Relaxed structures from a DFT study of interstitial N at the 90° Shockley partial in Si (Fd-3m)

They can include metastable forms and reference structures, such as a clean host or a free molecule. Learned potentials proposed many of the starting structures, and made any amorphous part.

The defect in the dipole's cell (NSi576, charge -1), relaxed in r2SCAN:
577
Lattice="18.8433 -18.9121 -0.0004 21.0148 18.9121 -0.0003 0 0 15.3992" pbc="T T T"
Si 16.45 -12.993 0.036
Si 23.08 -12.995 0.045
Si 18.666 -12.205 0.035
Si 25.251 -12.163 0.041
Si 11.926 -9.852 0.024
Si 18.634 -9.845 -0.001
Si 7.474 -6.657 0.045
Si 9.704 -5.787 0.043
Si 30.717 3.355 0.035
Si 30.712 5.778 0.028
Si 32.942 6.659 0.033
Si 26.254 9.056 0.006
Si 28.494 9.856 0.028
Si 15.155 12.182 0.009
Si 21.75 12.212 0.026
Si 17.331 13.008 0.017
Si 23.966 12.998 0.04
Si 21.004 -16.153 0.089
Si 16.543 -15.355 0.069
Si 9.695 -3.371 0.064
Si 5.064 -2.748 0.098
Si 35.342 2.754 0.074
Si 8.648 2.898 0.128
Si 4.337 3.566 0.096
Si 17.228 15.362 0.05
Si 23.868 15.358 0.076
Si 19.406 16.165 0.068
Si 4.736 -0.392 0.249
Si 37.902 -0.392 0.152
Si 2.478 0.401 0.173
Si 35.617 0.388 0.179
Si 9.093 0.62 0.529
N 30.673 -0.234 1.224
Si 11.361 0.63 1.427
Si 28.987 -0.567 1.67
Si 15.741 -0.395 1.706
Si 26.435 -3.589 1.848
Si 13.147 -3.473 1.827
Si 28.65 -2.892 1.847
Si 15.448 -2.741 1.83
Si 22.367 -0.385 1.823
Si 18.001 0.395 1.781
Si 24.608 0.41 1.81
Si 18.283 2.744 1.83
Si 11.776 2.912 1.788
Si 13.991 3.597 1.811
Si 14.053 5.935 1.849
Si 15.289 -9.841 1.925
Si 21.944 -9.846 1.924
Si 28.517 -9.798 1.876
Si 17.521 -9.057 1.918
Si 24.139 -9.039 1.919
Si 30.728 -6.8 1.878
Si 17.554 -6.694 1.883
Si 24.16 -6.696 1.888
Si 13.083 -5.853 1.879
Si 19.786 -5.903 1.882
Si 26.366 -5.928 1.869
Si 32.88 -5.926 1.917
Si 32.8 -3.571 1.93
Si 19.891 -3.544 1.851
Si 22.124 -2.739 1.854
Si 24.959 2.752 1.865
Si 20.52 3.55 1.852
Si 27.262 3.49 1.878
Si 20.63 5.909 1.878
Si 27.333 5.867 1.907
Si 16.258 6.706 1.868
Si 22.864 6.7 1.893
Si 9.685 6.799 1.867
Si 16.277 9.051 1.896
Si 22.897 9.063 1.919
Si 11.904 9.8 1.876
Si 25.13 9.846 1.934
Si 18.473 9.858 1.91
Si 18.432 12.214 1.938
Si 17.688 -16.144 1.998
Si 19.886 -15.351 2.004
Si 13.078 -13.018 1.965
Si 19.783 -12.996 1.965
Si 15.308 -12.213 1.954
Si 21.98 -12.2 1.963
Si 10.812 -9.026 1.952
Si 10.825 -6.621 1.956
Si 6.318 -5.887 1.975
Si 6.245 -3.515 2.009
Si 34.95 -2.744 1.971
Si 8.466 -2.648 2.024
Si 34.361 -0.435 2.036
Si 31.926 2.685 2.007
Si 5.439 2.768 2.03
Si 34.163 3.523 1.99
Si 7.567 3.661 2.04
Si 7.507 5.992 1.972
Si 29.596 6.623 1.95
Si 29.609 9.029 1.952
Si 25.105 12.217 1.96
Si 20.632 13.004 1.952
Si 20.525 15.36 1.985
Si 22.724 16.151 2.004
Si 1.398 -0.402 2.084
Si 38.998 0.406 2.058
Si 5.811 0.422 2.195
Si 31.938 0.322 2.306
Si 8.089 -0.311 2.386
Si 12.374 -0.303 3.425
Si 27.989 0.33 3.621
Si 14.668 0.406 3.606
Si 12.024 -2.645 3.743
Si 19.069 -0.399 3.722
Si 25.711 -0.399 3.694
Si 14.997 2.75 3.729
Si 10.773 3.76 3.739
Si 18.634 -9.845 3.848
Si 25.225 -9.824 3.848
Si 20.849 -9.051 3.844
Si 14.167 -9.047 3.846
Si 27.421 -9.049 3.805
Si 14.196 -6.666 3.81
Si 20.88 -6.692 3.811
Si 27.421 -6.729 3.797
Si 29.641 -6.056 3.796
Si 16.45 -5.901 3.803
Si 23.094 -5.89 3.809
Si 29.64 -3.752 3.781
Si 16.549 -3.539 3.763
Si 23.196 -3.533 3.78
Si 18.809 -2.751 3.772
Si 25.418 -2.748 3.767
Si 21.318 0.41 3.752
Si 28.382 2.675 3.803
Si 21.604 2.761 3.778
Si 17.219 3.539 3.757
Si 23.866 3.55 3.794
Si 17.323 5.896 3.788
Si 23.969 5.912 3.818
Si 10.779 6.065 3.78
Si 12.999 6.74 3.78
Si 19.538 6.7 3.805
Si 26.225 6.678 3.836
Si 13 9.059 3.801
Si 19.569 9.059 3.83
Si 15.189 9.856 3.814
Si 21.785 9.85 3.846
Si 15.146 12.198 3.834
Si 21.009 -16.151 3.933
Si 16.541 -15.357 3.914
Si 16.447 -12.995 3.883
Si 23.083 -12.991 3.893
Si 18.664 -12.206 3.882
Si 25.255 -12.158 3.891
Si 11.927 -9.846 3.876
Si 7.474 -6.657 3.895
Si 9.704 -5.787 3.893
Si 9.695 -3.371 3.914
Si 31.756 -2.851 3.923
Si 5.066 -2.749 3.944
Si 37.86 -0.394 3.944
Si 35.548 0.381 3.937
Si 35.338 2.754 3.915
Si 30.717 3.401 3.915
Si 4.34 3.569 3.943
Si 30.71 5.809 3.897
Si 32.944 6.668 3.889
Si 26.254 9.057 3.859
Si 28.494 9.856 3.879
Si 21.751 12.211 3.872
Si 17.326 13.013 3.86
Si 23.968 12.996 3.888
Si 17.218 15.367 3.893
Si 23.87 15.356 3.92
Si 19.398 16.167 3.904
Si 2.489 0.404 4.003
Si 8.648 2.898 3.978
Si 4.743 -0.392 4.09
Si 31.255 -0.592 4.413
Si 9.092 0.62 4.379
Si 11.359 0.63 5.277
Si 29.044 -0.615 5.448
Si 15.741 -0.395 5.56
Si 18.002 0.395 5.638
Si 11.775 2.912 5.638
Si 28.52 -9.793 5.728
Si 30.736 -6.782 5.729
Si 17.56 -6.689 5.733
Si 24.162 -6.694 5.737
Si 13.083 -5.852 5.73
Si 19.793 -5.898 5.732
Si 26.366 -5.925 5.72
Si 26.425 -3.589 5.7
Si 13.147 -3.472 5.678
Si 19.903 -3.539 5.701
Si 28.638 -2.908 5.689
Si 15.447 -2.74 5.681
Si 22.14 -2.734 5.705
Si 22.418 -0.384 5.666
Si 24.683 0.403 5.651
Si 18.285 2.743 5.681
Si 24.974 2.751 5.715
Si 20.522 3.55 5.705
Si 27.275 3.487 5.738
Si 13.99 3.597 5.661
Si 14.053 5.935 5.7
Si 20.631 5.909 5.729
Si 16.257 6.71 5.711
Si 22.865 6.699 5.746
Si 9.686 6.803 5.718
Si 16.276 9.056 5.735
Si 11.904 9.814 5.726
Si 17.694 -16.142 5.838
Si 19.891 -15.35 5.848
Si 13.093 -13.011 5.815
Si 19.786 -12.993 5.811
Si 15.32 -12.205 5.805
Si 21.983 -12.198 5.811
Si 15.295 -9.835 5.774
Si 21.946 -9.844 5.773
Si 17.526 -9.052 5.768
Si 10.813 -9.022 5.804
Si 24.141 -9.037 5.768
Si 10.825 -6.618 5.807
Si 32.915 -5.971 5.78
Si 6.317 -5.886 5.824
Si 32.856 -3.639 5.82
Si 34.987 -2.753 5.839
Si 34.182 3.531 5.839
Si 27.337 5.866 5.762
Si 7.508 5.995 5.822
Si 29.594 6.639 5.814
Si 29.607 9.04 5.809
Si 22.898 9.062 5.769
Si 25.13 9.845 5.787
Si 18.474 9.857 5.754
Si 18.434 12.212 5.779
Si 25.105 12.217 5.81
Si 20.633 13.006 5.795
Si 20.528 15.363 5.823
Si 22.727 16.152 5.843
Si 6.244 -3.514 5.857
Si 8.465 -2.648 5.873
Si 1.399 -0.399 5.899
Si 38.999 0.407 5.852
Si 31.961 2.673 5.861
Si 5.439 2.77 5.879
Si 7.567 3.663 5.89
Si 34.631 -0.401 5.965
Si 5.809 0.423 6.041
Si 8.087 -0.311 6.235
Si 32.363 0.337 6.195
Si 12.37 -0.303 7.275
Si 28.11 0.289 7.492
Si 14.663 0.406 7.455
Si 27.427 -6.719 7.649
Si 29.646 -6.038 7.646
Si 29.655 -3.731 7.634
Si 16.553 -3.536 7.612
Si 23.212 -3.524 7.633
Si 18.815 -2.748 7.621
Si 25.436 -2.734 7.625
Si 12.022 -2.645 7.593
Si 19.092 -0.397 7.569
Si 25.792 -0.392 7.551
Si 21.354 0.406 7.597
Si 14.996 2.749 7.578
Si 28.414 2.651 7.648
Si 21.614 2.759 7.628
Si 17.218 3.54 7.604
Si 23.878 3.542 7.646
Si 10.772 3.76 7.589
Si 17.323 5.897 7.632
Si 10.779 6.065 7.63
Si 12.998 6.743 7.629
Si 16.465 -12.981 7.733
Si 23.084 -12.989 7.742
Si 18.678 -12.195 7.732
Si 25.256 -12.154 7.74
Si 11.931 -9.844 7.726
Si 18.643 -9.836 7.697
Si 25.227 -9.82 7.698
Si 14.17 -9.044 7.696
Si 20.857 -9.043 7.694
Si 27.423 -9.041 7.656
Si 7.471 -6.652 7.747
Si 14.198 -6.664 7.659
Si 20.889 -6.685 7.661
Si 16.453 -5.899 7.652
Si 23.103 -5.881 7.659
Si 9.703 -5.785 7.744
Si 30.723 5.803 7.742
Si 23.973 5.907 7.67
Si 19.538 6.701 7.653
Si 26.229 6.671 7.692
Si 32.954 6.67 7.739
Si 13.001 9.064 7.65
Si 19.569 9.06 7.678
Si 26.255 9.054 7.712
Si 15.201 9.834 7.668
Si 21.785 9.853 7.694
Si 28.491 9.863 7.732
Si 15.172 12.166 7.696
Si 21.751 12.213 7.718
Si 17.346 12.999 7.712
Si 23.966 13 7.736
Si 17.255 15.35 7.747
Si 21.007 -16.15 7.781
Si 16.569 -15.34 7.761
Si 9.692 -3.37 7.764
Si 31.796 -2.879 7.765
Si 5.065 -2.747 7.791
Si 38.005 -0.386 7.806
Si 2.476 0.403 7.842
Si 35.781 0.422 7.816
Si 35.378 2.769 7.764
Si 8.646 2.899 7.828
Si 30.743 3.39 7.76
Si 4.339 3.57 7.792
Si 23.869 15.36 7.767
Si 19.43 16.162 7.757
Si 4.733 -0.391 7.932
Si 31.386 -0.597 8.16
Si 9.086 0.62 8.23
Si 11.354 0.629 9.128
Si 29.203 -0.588 9.382
Si 15.742 -0.394 9.403
Si 13.147 -3.471 9.527
Si 19.906 -3.535 9.549
Si 15.448 -2.74 9.529
Si 22.455 -0.385 9.517
Si 18.004 0.398 9.477
Si 24.736 0.392 9.514
Si 18.285 2.748 9.528
Si 11.773 2.91 9.488
Si 13.988 3.596 9.51
Si 14.052 5.934 9.548
Si 15.3 -9.83 9.624
Si 21.953 -9.836 9.623
Si 28.521 -9.793 9.576
Si 17.531 -9.047 9.617
Si 24.148 -9.027 9.619
Si 30.738 -6.775 9.579
Si 17.563 -6.685 9.582
Si 24.175 -6.681 9.588
Si 32.927 -5.989 9.624
Si 13.084 -5.851 9.579
Si 19.796 -5.894 9.581
Si 26.38 -5.901 9.573
Si 26.459 -3.558 9.558
Si 28.683 -2.87 9.554
Si 22.144 -2.732 9.554
Si 24.991 2.742 9.565
Si 27.296 3.457 9.589
Si 20.522 3.551 9.55
Si 27.348 5.846 9.612
Si 20.629 5.911 9.577
Si 16.26 6.697 9.562
Si 22.864 6.7 9.593
Si 9.685 6.802 9.566
Si 16.286 9.037 9.586
Si 22.895 9.065 9.619
Si 11.903 9.819 9.574
Si 25.127 9.849 9.635
Si 18.479 9.852 9.607
Si 18.445 12.205 9.634
Si 20.642 13.002 9.649
Si 17.705 -16.136 9.694
Si 19.899 -15.343 9.701
Si 13.107 -13.005 9.663
Si 19.793 -12.987 9.663
Si 15.33 -12.199 9.653
Si 21.989 -12.192 9.662
Si 10.814 -9.022 9.653
Si 10.826 -6.618 9.656
Si 6.313 -5.883 9.676
Si 32.879 -3.664 9.663
Si 6.24 -3.511 9.71
Si 35.009 -2.762 9.673
Si 8.461 -2.647 9.724
Si 34.768 -0.398 9.747
Si 39.059 0.419 9.739
Si 32 2.659 9.688
Si 5.435 2.77 9.729
Si 34.204 3.539 9.683
Si 7.564 3.662 9.74
Si 7.507 5.994 9.671
Si 29.6 6.635 9.656
Si 29.609 9.038 9.654
Si 25.102 12.22 9.66
Si 20.543 15.358 9.68
Si 22.738 16.153 9.7
Si 1.435 -0.396 9.771
Si 32.553 0.341 9.884
Si 5.793 0.421 9.893
Si 8.076 -0.31 10.085
Si 12.371 -0.303 11.123
Si 14.665 0.406 11.302
Si 12.022 -2.645 11.443
Si 19.085 -0.397 11.407
Si 25.828 -0.378 11.447
Si 28.209 0.268 11.43
Si 21.343 0.407 11.427
Si 14.996 2.75 11.427
Si 10.771 3.759 11.438
Si 18.643 -9.836 11.547
Si 25.228 -9.82 11.547
Si 14.171 -9.043 11.545
Si 20.856 -9.043 11.543
Si 27.424 -9.039 11.504
Si 14.199 -6.663 11.508
Si 20.889 -6.684 11.51
Si 27.431 -6.717 11.497
Si 29.648 -6.026 11.499
Si 16.453 -5.898 11.501
Si 23.102 -5.878 11.508
Si 29.679 -3.716 11.495
Si 16.552 -3.536 11.46
Si 23.214 -3.521 11.481
Si 18.814 -2.748 11.467
Si 25.433 -2.718 11.474
Si 28.429 2.642 11.518
Si 21.612 2.759 11.472
Si 17.219 3.541 11.456
Si 23.877 3.543 11.486
Si 17.323 5.898 11.489
Si 23.972 5.907 11.514
Si 10.778 6.063 11.478
Si 12.997 6.74 11.477
Si 19.538 6.7 11.504
Si 26.228 6.671 11.531
Si 13.001 9.06 11.496
Si 19.569 9.059 11.533
Si 15.206 9.816 11.514
Si 21.784 9.852 11.547
Si 15.182 12.141 11.534
Si 21.006 -16.15 11.638
Si 16.567 -15.341 11.615
Si 16.465 -12.981 11.584
Si 23.084 -12.989 11.594
Si 18.678 -12.195 11.583
Si 25.256 -12.154 11.591
Si 11.933 -9.844 11.574
Si 7.471 -6.654 11.595
Si 9.703 -5.786 11.593
Si 9.692 -3.37 11.614
Si 31.82 -2.851 11.57
Si 5.064 -2.746 11.648
Si 35.377 2.766 11.616
Si 30.749 3.387 11.58
Si 4.339 3.569 11.645
Si 30.73 5.798 11.577
Si 32.958 6.671 11.583
Si 26.254 9.054 11.555
Si 28.493 9.859 11.579
Si 21.751 12.213 11.576
Si 17.348 12.996 11.562
Si 23.966 13 11.59
Si 17.258 15.349 11.593
Si 23.868 15.36 11.626
Si 19.432 16.161 11.608
Si 31.413 -0.541 11.694
Si 38.01 -0.386 11.668
Si 2.477 0.404 11.723
Si 35.787 0.416 11.675
Si 8.644 2.898 11.677
Si 4.734 -0.391 11.8
Si 9.085 0.619 12.078
Si 11.355 0.629 12.976
Si 15.743 -0.395 13.251
Si 18.005 0.396 13.323
Si 24.656 0.402 13.334
Si 11.773 2.911 13.337
Si 28.519 -9.798 13.424
Si 30.735 -6.787 13.422
Si 17.56 -6.688 13.431
Si 24.158 -6.698 13.437
Si 13.083 -5.853 13.428
Si 19.792 -5.897 13.43
Si 26.36 -5.928 13.42
Si 32.888 -3.707 13.444
Si 26.418 -3.593 13.398
Si 13.147 -3.472 13.376
Si 19.9 -3.538 13.397
Si 28.63 -2.924 13.414
Si 15.447 -2.74 13.378
Si 22.136 -2.733 13.4
Si 29.15 -0.645 13.437
Si 22.401 -0.382 13.359
Si 18.285 2.745 13.378
Si 24.973 2.746 13.413
Si 20.522 3.549 13.398
Si 27.276 3.476 13.424
Si 13.989 3.596 13.359
Si 14.052 5.935 13.398
Si 20.63 5.909 13.427
Si 16.258 6.706 13.419
Si 22.864 6.699 13.441
Si 9.684 6.799 13.415
Si 16.278 9.051 13.45
Si 11.902 9.81 13.421
Si 13.103 -13.004 13.512
Si 19.785 -12.994 13.515
Si 15.326 -12.2 13.504
Si 21.981 -12.2 13.513
Si 15.298 -9.831 13.474
Si 21.944 -9.846 13.473
Si 10.813 -9.025 13.501
Si 17.529 -9.05 13.467
Si 24.139 -9.04 13.468
Si 10.825 -6.62 13.505
Si 32.931 -6.02 13.453
Si 6.316 -5.886 13.526
Si 34.995 -2.765 13.513
Si 32.503 0.381 13.537
Si 31.98 2.691 13.514
Si 34.195 3.542 13.533
Si 27.339 5.856 13.454
Si 7.506 5.992 13.521
Si 29.599 6.623 13.497
Si 29.609 9.03 13.501
Si 22.897 9.063 13.469
Si 25.129 9.846 13.483
Si 18.475 9.855 13.461
Si 18.436 12.21 13.491
Si 25.104 12.218 13.511
Si 20.634 13.005 13.505
Si 20.53 15.362 13.539
Si 17.692 -16.143 13.552
Si 19.889 -15.35 13.556
Si 6.243 -3.513 13.561
Si 8.464 -2.648 13.575
Si 1.404 -0.399 13.644
Si 34.711 -0.404 13.582
Si 39.007 0.408 13.628
Si 5.437 2.769 13.581
Si 7.566 3.661 13.59
Si 22.728 16.153 13.557
Si 5.804 0.422 13.749
Si 8.084 -0.31 13.938
Si 31.082 -0.714 14.972
Si 12.374 -0.303 14.972
Si 27.886 0.301 15.215
Si 14.668 0.406 15.151
Si 27.41 -6.743 15.343
Si 29.633 -3.788 15.333
Si 16.549 -3.539 15.31
Si 23.188 -3.539 15.333
Si 31.769 -2.927 15.309
Si 18.81 -2.751 15.318
Si 25.405 -2.756 15.324
Si 12.024 -2.645 15.292
Si 19.072 -0.399 15.262
Si 25.642 -0.406 15.282
Si 21.321 0.409 15.283
Si 14.997 2.75 15.277
Si 21.605 2.76 15.324
Si 17.22 3.539 15.305
Si 23.867 3.548 15.336
Si 10.773 3.76 15.288
Si 17.323 5.896 15.339
Si 10.779 6.065 15.328
Si 12.999 6.741 15.328
Si 13 9.061 15.347
Si 25.219 -9.831 15.397
Si 20.848 -9.052 15.394
Si 27.414 -9.059 15.353
Si 14.165 -9.049 15.394
Si 14.195 -6.668 15.358
Si 20.878 -6.694 15.361
Si 29.629 -6.083 15.352
Si 16.449 -5.902 15.351
Si 23.09 -5.893 15.359
Si 28.365 2.64 15.356
Si 23.97 5.911 15.365
Si 19.538 6.7 15.354
Si 26.226 6.676 15.379
Si 19.568 9.059 15.383
Si 15.194 9.845 15.379
Si 21.784 9.851 15.396
